Relaxed surfaces of ZrNi3Si2 (C2/m)

Miller indices refer to the conventional cell with roughly a = 15.0 Å, b = 3.7 Å, c = 9.1 Å, beta = 108.3°. A slab's termination, or an adsorbate's site, needn't be the most stable one. Unless it was free, the lattice is the bulk crystal's, which may come from another functional.

A (11-3) slab (36 Ni, 24 Si and 12 Zr atoms), relaxed in r2SCAN:
72
Lattice="7.677 0 0 2.2758 13.1647 0 0 0 23.2397" pbc="T T F"
Si 1.984 9.182 7.441
Si 1.595 4.036 7.679
Si 5.335 5.05 7.755
Ni 2.087 1.863 8
Ni 5.962 0.059 8.115
Ni 7.994 10.585 8.141
Ni 7.557 5.488 8.18
Zr 2.848 6.496 8.212
Ni 8.002 7.991 8.241
Ni 4.024 9.118 8.244
Ni 2.687 11.169 8.244
Zr 6.88 2.741 8.3
Ni 5.694 7.164 8.308
Si 0.613 0.248 8.398
Si 4.268 1.496 8.489
Zr 5.347 12.035 8.49
Ni 3.7 3.756 8.572
Si 6.211 9.416 8.573
Si 8.774 11.908 9.787
Ni 1.346 4.414 9.964
Si 8.416 6.654 10.003
Si 4.405 7.778 10.065
Zr 1.955 9.269 10.318
Ni 4.749 0.172 10.352
Ni 7.126 0.893 10.368
Ni 5.117 2.761 10.363
Zr 5.963 5.45 10.503
Ni 6.722 8.225 10.492
Ni 4.74 10.007 10.455
Ni 3.226 12.063 10.497
Zr 2.171 1.612 10.593
Ni 7.079 10.719 10.553
Si 3.406 4.244 10.871
Si 7.456 3.079 10.958
Ni 2.785 6.46 11.003
Si 5.355 12.17 11.179
Si 5.595 1.431 12.06
Ni 8.166 7.142 12.236
Si 3.494 10.523 12.281
Si 7.545 9.357 12.369
Zr 8.779 11.989 12.647
Ni 7.724 1.538 12.742
Ni 3.871 2.882 12.686
Ni 4.229 5.377 12.747
Zr 4.987 8.151 12.736
Ni 6.21 3.594 12.784
Ni 3.925 0.265 12.888
Zr 1.319 4.332 12.922
Ni 5.833 10.84 12.877
Ni 3.825 12.709 12.872
Si 6.545 5.824 13.174
Si 2.534 6.947 13.237
Ni 1.927 9.188 13.276
Si 2.176 1.694 13.453
Zr 5.603 1.567 14.75
Si 4.739 4.186 14.667
Ni 7.251 9.846 14.667
Si 0.384 0.189 14.841
Si 6.683 12.105 14.75
Ni 5.256 6.438 14.931
Zr 4.07 10.86 14.94
Ni 0.587 2.433 14.995
Ni 6.927 4.484 14.996
Ni 2.948 5.611 14.999
Zr 8.102 7.105 15.028
Ni 2.713 0.378 15.125
Ni 2.956 3.017 15.098
Ni 3.393 8.113 15.059
Ni 8.864 11.738 15.24
Si 5.615 8.551 15.485
Si 1.678 9.565 15.561
Si 1.289 4.42 15.798

A (11-3) slab with Cl added as an adsorbate (1 Cl, 36 Ni, 24 Si and 12 Zr atoms), relaxed in r2SCAN with the first 36 atoms held:
73
Lattice="7.677 0 0 2.2758 13.1647 0 0 0 23.2397" pbc="T T F"
Si 1.984 9.182 6.191
Si 1.595 4.036 6.429
Si 5.335 5.05 6.505
Ni 2.087 1.863 6.75
Ni 5.962 0.059 6.865
Ni 7.557 5.488 6.93
Ni 7.994 10.585 6.891
Zr 6.88 2.741 7.05
Zr 2.848 6.496 6.962
Ni 8.002 7.991 6.991
Ni 4.024 9.118 6.994
Ni 2.687 11.169 6.994
Si 0.613 0.248 7.148
Ni 5.694 7.164 7.058
Si 4.268 1.496 7.239
Zr 5.347 12.035 7.24
Ni 3.7 3.756 7.322
Si 6.211 9.416 7.323
Si 8.774 11.908 8.537
Ni 1.346 4.414 8.714
Si 8.416 6.654 8.753
Si 4.405 7.778 8.815
Ni 4.749 0.172 9.102
Ni 7.126 0.893 9.118
Ni 5.117 2.761 9.113
Zr 1.955 9.269 9.068
Ni 6.722 8.225 9.242
Ni 4.74 10.007 9.205
Ni 3.226 12.063 9.247
Zr 2.171 1.612 9.343
Zr 5.963 5.45 9.253
Ni 7.079 10.719 9.303
Si 3.406 4.244 9.621
Si 7.456 3.079 9.708
Ni 2.785 6.46 9.753
Si 5.355 12.17 9.929
Si 5.606 1.434 10.825
Ni 8.16 7.14 10.984
Si 3.487 10.52 11.027
Si 7.543 9.351 11.113
Zr 8.783 11.995 11.386
Ni 7.759 1.504 11.456
Ni 3.884 2.88 11.456
Ni 4.235 5.402 11.469
Zr 4.984 8.139 11.49
Ni 3.939 0.267 11.64
Ni 6.255 3.564 11.568
Ni 5.813 10.801 11.596
Zr 1.349 4.315 11.688
Ni 3.87 12.688 11.67
Si 6.551 5.808 11.925
Si 2.52 6.945 11.989
Ni 1.919 9.194 12.033
Si 2.185 1.69 12.225
Si 4.702 4.201 13.343
Ni 7.221 9.812 13.416
Si 6.638 12.03 13.412
Si 0.358 0.184 13.574
Zr 5.576 1.563 13.562
Ni 0.498 2.453 13.681
Ni 2.922 5.597 13.746
Ni 5.225 6.438 13.665
Zr 4.02 10.827 13.694
Ni 6.878 4.504 13.775
Zr 8.085 7.089 13.786
Ni 3.359 8.103 13.816
Ni 2.944 2.993 13.92
Ni 2.701 0.338 13.963
Ni 8.82 11.725 13.96
Si 5.58 8.537 14.246
Si 9.317 9.554 14.321
Si 1.247 4.412 14.544
Cl 3.874 1.548 15.53

A (11-3) slab with Cl added as an adsorbate (1 Cl, 36 Ni, 24 Si and 12 Zr atoms), relaxed in r2SCAN with the first 36 atoms held:
73
Lattice="7.677 0 0 2.2758 13.1647 0 0 0 23.2397" pbc="T T F"
Si 1.984 9.182 6.191
Si 1.595 4.036 6.429
Si 5.335 5.05 6.505
Ni 2.087 1.863 6.75
Ni 5.962 0.059 6.865
Ni 7.557 5.488 6.93
Ni 7.994 10.585 6.891
Zr 6.88 2.741 7.05
Zr 2.848 6.496 6.962
Ni 8.002 7.991 6.991
Ni 4.024 9.118 6.994
Ni 2.687 11.169 6.994
Si 0.613 0.248 7.148
Ni 5.694 7.164 7.058
Si 4.268 1.496 7.239
Zr 5.347 12.035 7.24
Ni 3.7 3.756 7.322
Si 6.211 9.416 7.323
Si 8.774 11.908 8.537
Ni 1.346 4.414 8.714
Si 8.416 6.654 8.753
Si 4.405 7.778 8.815
Ni 4.749 0.172 9.102
Ni 7.126 0.893 9.118
Ni 5.117 2.761 9.113
Zr 1.955 9.269 9.068
Ni 6.722 8.225 9.242
Ni 4.74 10.007 9.205
Ni 3.226 12.063 9.247
Zr 2.171 1.612 9.343
Zr 5.963 5.45 9.253
Ni 7.079 10.719 9.303
Si 3.406 4.244 9.621
Si 7.456 3.079 9.708
Ni 2.785 6.46 9.753
Si 5.355 12.17 9.929
Si 5.598 1.435 10.811
Ni 8.164 7.141 10.985
Si 7.542 9.358 11.11
Si 3.504 10.513 11.055
Zr 8.812 11.991 11.339
Ni 3.872 2.88 11.444
Ni 7.749 1.526 11.454
Ni 4.228 5.379 11.494
Zr 4.987 8.148 11.486
Ni 6.231 3.586 11.555
Ni 5.809 10.822 11.625
Ni 3.919 0.274 11.654
Zr 1.329 4.331 11.661
Ni 3.852 12.673 11.656
Si 6.543 5.822 11.924
Si 2.531 6.956 11.979
Ni 1.914 9.199 12.032
Si 2.188 1.678 12.262
Si 4.732 4.195 13.414
Ni 7.265 9.839 13.402
Si 6.766 12.08 13.365
Si 0.328 0.234 13.475
Zr 5.592 1.585 13.492
Ni 0.548 2.476 13.693
Ni 2.94 5.625 13.748
Ni 5.249 6.446 13.678
Ni 6.909 4.516 13.764
Zr 8.107 7.101 13.778
Ni 3.398 8.121 13.8
Zr 4.054 10.864 13.849
Ni 2.726 0.248 13.923
Ni 2.943 3.048 13.853
Ni 8.889 11.727 13.949
Si 5.625 8.55 14.231
Si 1.672 9.552 14.327
Si 1.278 4.424 14.551
Cl 4.686 12.24 15.863

A (11-3) slab with Cl added as an adsorbate (1 Cl, 36 Ni, 24 Si and 12 Zr atoms), relaxed in r2SCAN with the first 36 atoms held:
73
Lattice="7.677 0 0 2.2758 13.1647 0 0 0 23.2397" pbc="T T F"
Si 1.984 9.182 6.191
Si 1.595 4.036 6.429
Si 5.335 5.05 6.505
Ni 2.087 1.863 6.75
Ni 5.962 0.059 6.865
Ni 7.557 5.488 6.93
Ni 7.994 10.585 6.891
Zr 6.88 2.741 7.05
Zr 2.848 6.496 6.962
Ni 8.002 7.991 6.991
Ni 4.024 9.118 6.994
Ni 2.687 11.169 6.994
Si 0.613 0.248 7.148
Ni 5.694 7.164 7.058
Si 4.268 1.496 7.239
Zr 5.347 12.035 7.24
Ni 3.7 3.756 7.322
Si 6.211 9.416 7.323
Si 8.774 11.908 8.537
Ni 1.346 4.414 8.714
Si 8.416 6.654 8.753
Si 4.405 7.778 8.815
Ni 4.749 0.172 9.102
Ni 7.126 0.893 9.118
Ni 5.117 2.761 9.113
Zr 1.955 9.269 9.068
Ni 6.722 8.225 9.242
Ni 4.74 10.007 9.205
Ni 3.226 12.063 9.247
Zr 2.171 1.612 9.343
Zr 5.963 5.45 9.253
Ni 7.079 10.719 9.303
Si 3.406 4.244 9.621
Si 7.456 3.079 9.708
Ni 2.785 6.46 9.753
Si 5.355 12.17 9.929
Si 5.594 1.432 10.811
Ni 8.167 7.132 10.98
Si 3.489 10.516 11.028
Si 7.542 9.356 11.101
Ni 3.871 2.881 11.432
Zr 8.778 11.984 11.387
Ni 7.725 1.531 11.487
Ni 6.209 3.604 11.52
Ni 4.235 5.386 11.499
Zr 4.97 8.132 11.474
Ni 3.93 0.256 11.637
Ni 5.819 10.822 11.615
Ni 3.827 12.697 11.616
Zr 1.312 4.325 11.676
Si 6.579 5.833 11.962
Si 2.49 6.917 12.026
Ni 1.931 9.158 11.993
Si 2.179 1.683 12.19
Si 4.756 4.177 13.398
Ni 7.241 9.827 13.394
Zr 5.62 1.557 13.501
Si 6.682 12.086 13.487
Si 0.39 0.155 13.58
Ni 0.598 2.382 13.741
Ni 5.264 6.432 13.686
Zr 4.084 10.84 13.696
Ni 2.995 2.972 13.84
Ni 6.949 4.453 13.754
Ni 2.95 5.569 13.763
Ni 3.378 8.096 13.795
Ni 2.718 0.358 13.862
Ni 8.85 11.74 13.985
Zr 8.103 7.039 14.164
Si 5.59 8.555 14.218
Si 1.675 9.58 14.244
Si 1.322 4.312 14.548
Cl 8.07 7.053 16.539

A (11-3) slab with OH added as an adsorbate (1 H, 36 Ni, 1 O, 24 Si and 12 Zr atoms), relaxed in r2SCAN with the first 36 atoms held:
74
Lattice="7.677 0 0 2.2758 13.1647 0 0 0 23.2397" pbc="T T F"
Si 1.984 9.182 6.191
Si 1.595 4.036 6.429
Si 5.335 5.05 6.505
Ni 2.087 1.863 6.75
Ni 5.962 0.059 6.865
Ni 7.557 5.488 6.93
Ni 7.994 10.585 6.891
Zr 6.88 2.741 7.05
Zr 2.848 6.496 6.962
Ni 8.002 7.991 6.991
Ni 4.024 9.118 6.994
Ni 2.687 11.169 6.994
Si 0.613 0.248 7.148
Ni 5.694 7.164 7.058
Si 4.268 1.496 7.239
Zr 5.347 12.035 7.24
Ni 3.7 3.756 7.322
Si 6.211 9.416 7.323
Si 8.774 11.908 8.537
Ni 1.346 4.414 8.714
Si 8.416 6.654 8.753
Si 4.405 7.778 8.815
Ni 4.749 0.172 9.102
Ni 7.126 0.893 9.118
Ni 5.117 2.761 9.113
Zr 1.955 9.269 9.068
Ni 6.722 8.225 9.242
Ni 4.74 10.007 9.205
Ni 3.226 12.063 9.247
Zr 2.171 1.612 9.343
Zr 5.963 5.45 9.253
Ni 7.079 10.719 9.303
Si 3.406 4.244 9.621
Si 7.456 3.079 9.708
Ni 2.785 6.46 9.753
Si 5.355 12.17 9.929
Si 5.598 1.435 10.81
Ni 8.163 7.15 10.985
Si 3.471 10.504 11.046
Si 7.548 9.37 11.105
Ni 3.879 2.886 11.436
Zr 8.779 11.999 11.393
Ni 7.73 1.531 11.489
Ni 6.221 3.591 11.537
Ni 4.243 5.38 11.495
Zr 5.009 8.138 11.473
Ni 3.929 0.267 11.634
Ni 5.808 10.834 11.615
Ni 3.828 12.701 11.617
Zr 1.327 4.337 11.668
Si 6.561 5.819 11.921
Si 2.517 6.946 11.983
Ni 1.89 9.178 12.113
Si 2.181 1.694 12.196
Si 4.766 4.198 13.425
Ni 7.283 9.878 13.363
Zr 5.621 1.573 13.498
Si 6.69 12.106 13.484
Si 0.395 0.181 13.591
Ni 0.607 2.43 13.741
Ni 2.974 5.615 13.731
Ni 5.31 6.449 13.684
Ni 3.511 8.141 13.713
Zr 4.1 10.851 13.7
Ni 2.983 3.013 13.835
Ni 6.953 4.489 13.751
Ni 2.724 0.375 13.867
Zr 8.108 7.067 13.873
Ni 8.849 11.766 14.048
Si 5.684 8.567 14.246
Si 1.68 9.607 14.376
Si 1.322 4.412 14.55
O 8.958 8.34 15.57
H 2.058 7.992 16.032

A (11-3) slab with OH added as an adsorbate (1 H, 36 Ni, 1 O, 24 Si and 12 Zr atoms), relaxed in r2SCAN with the first 36 atoms held:
74
Lattice="7.677 0 0 2.2758 13.1647 0 0 0 23.2397" pbc="T T F"
Si 1.984 9.182 6.191
Si 1.595 4.036 6.429
Si 5.335 5.05 6.505
Ni 2.087 1.863 6.75
Ni 5.962 0.059 6.865
Ni 7.557 5.488 6.93
Ni 7.994 10.585 6.891
Zr 6.88 2.741 7.05
Zr 2.848 6.496 6.962
Ni 8.002 7.991 6.991
Ni 4.024 9.118 6.994
Ni 2.687 11.169 6.994
Si 0.613 0.248 7.148
Ni 5.694 7.164 7.058
Si 4.268 1.496 7.239
Zr 5.347 12.035 7.24
Ni 3.7 3.756 7.322
Si 6.211 9.416 7.323
Si 8.774 11.908 8.537
Ni 1.346 4.414 8.714
Si 8.416 6.654 8.753
Si 4.405 7.778 8.815
Ni 4.749 0.172 9.102
Ni 7.126 0.893 9.118
Ni 5.117 2.761 9.113
Zr 1.955 9.269 9.068
Ni 6.722 8.225 9.242
Ni 4.74 10.007 9.205
Ni 3.226 12.063 9.247
Zr 2.171 1.612 9.343
Zr 5.963 5.45 9.253
Ni 7.079 10.719 9.303
Si 3.406 4.244 9.621
Si 7.456 3.079 9.708
Ni 2.785 6.46 9.753
Si 5.355 12.17 9.929
Si 5.605 1.434 10.826
Ni 8.16 7.14 10.984
Si 3.485 10.522 11.027
Si 7.544 9.352 11.111
Zr 8.779 11.997 11.393
Ni 7.755 1.518 11.466
Ni 3.88 2.879 11.451
Ni 6.236 3.579 11.542
Ni 4.235 5.41 11.465
Zr 4.982 8.143 11.491
Ni 3.938 0.266 11.645
Ni 5.815 10.804 11.597
Zr 1.344 4.31 11.695
Ni 3.859 12.698 11.651
Si 6.552 5.81 11.929
Si 2.519 6.945 11.989
Ni 1.918 9.192 12.033
Si 2.183 1.686 12.227
Si 4.712 4.221 13.332
Ni 7.228 9.808 13.41
Si 6.625 12.021 13.423
Si 0.366 0.176 13.586
Zr 5.564 1.579 13.573
Ni 0.52 2.424 13.724
Ni 2.927 5.603 13.749
Ni 5.236 6.441 13.673
Zr 4.018 10.834 13.69
Ni 6.893 4.48 13.766
Zr 8.087 7.084 13.786
Ni 3.364 8.104 13.815
Ni 2.963 3 13.91
Ni 2.693 0.352 13.982
Ni 8.815 11.725 13.966
Si 5.584 8.542 14.248
Si 9.321 9.553 14.32
Si 1.264 4.397 14.549
O 3.991 1.551 15.047
H 3.892 1.633 15.999

A (11-3) slab with OH added as an adsorbate (1 H, 36 Ni, 1 O, 24 Si and 12 Zr atoms), relaxed in r2SCAN with the first 36 atoms held:
74
Lattice="7.677 0 0 2.2758 13.1647 0 0 0 23.2397" pbc="T T F"
Si 1.984 9.182 6.191
Si 1.595 4.036 6.429
Si 5.335 5.05 6.505
Ni 2.087 1.863 6.75
Ni 5.962 0.059 6.865
Ni 7.557 5.488 6.93
Ni 7.994 10.585 6.891
Zr 6.88 2.741 7.05
Zr 2.848 6.496 6.962
Ni 8.002 7.991 6.991
Ni 4.024 9.118 6.994
Ni 2.687 11.169 6.994
Si 0.613 0.248 7.148
Ni 5.694 7.164 7.058
Si 4.268 1.496 7.239
Zr 5.347 12.035 7.24
Ni 3.7 3.756 7.322
Si 6.211 9.416 7.323
Si 8.774 11.908 8.537
Ni 1.346 4.414 8.714
Si 8.416 6.654 8.753
Si 4.405 7.778 8.815
Ni 4.749 0.172 9.102
Ni 7.126 0.893 9.118
Ni 5.117 2.761 9.113
Zr 1.955 9.269 9.068
Ni 6.722 8.225 9.242
Ni 4.74 10.007 9.205
Ni 3.226 12.063 9.247
Zr 2.171 1.612 9.343
Zr 5.963 5.45 9.253
Ni 7.079 10.719 9.303
Si 3.406 4.244 9.621
Si 7.456 3.079 9.708
Ni 2.785 6.46 9.753
Si 5.355 12.17 9.929
Si 5.597 1.443 10.855
Ni 8.166 7.151 10.984
Si 3.489 10.524 11.027
Si 7.546 9.363 11.116
Ni 3.885 2.892 11.436
Zr 8.772 11.999 11.396
Ni 7.738 1.526 11.465
Ni 4.231 5.399 11.481
Zr 4.985 8.156 11.486
Ni 3.928 0.263 11.632
Ni 6.234 3.588 11.554
Ni 5.827 10.833 11.619
Ni 3.826 12.707 11.596
Zr 1.319 4.346 11.663
Si 6.547 5.831 11.918
Si 2.529 6.962 11.983
Ni 1.921 9.204 12.034
Si 2.183 1.699 12.185
Si 4.733 4.202 13.362
Ni 7.254 9.847 13.416
Si 0.405 0.191 13.534
Si 6.675 12.091 13.468
Ni 0.571 2.458 13.699
Ni 2.952 5.619 13.736
Ni 5.259 6.45 13.674
Zr 4.069 10.865 13.688
Zr 5.589 1.564 13.83
Ni 2.934 3.046 13.822
Ni 6.92 4.516 13.752
Zr 8.103 7.119 13.784
Ni 3.393 8.116 13.806
Ni 2.718 0.382 13.858
Ni 8.874 11.734 13.958
Si 5.614 8.561 14.236
Si 1.683 9.564 14.321
Si 1.285 4.444 14.541
O 5.544 1.638 15.737
H 5.59 1.871 16.663
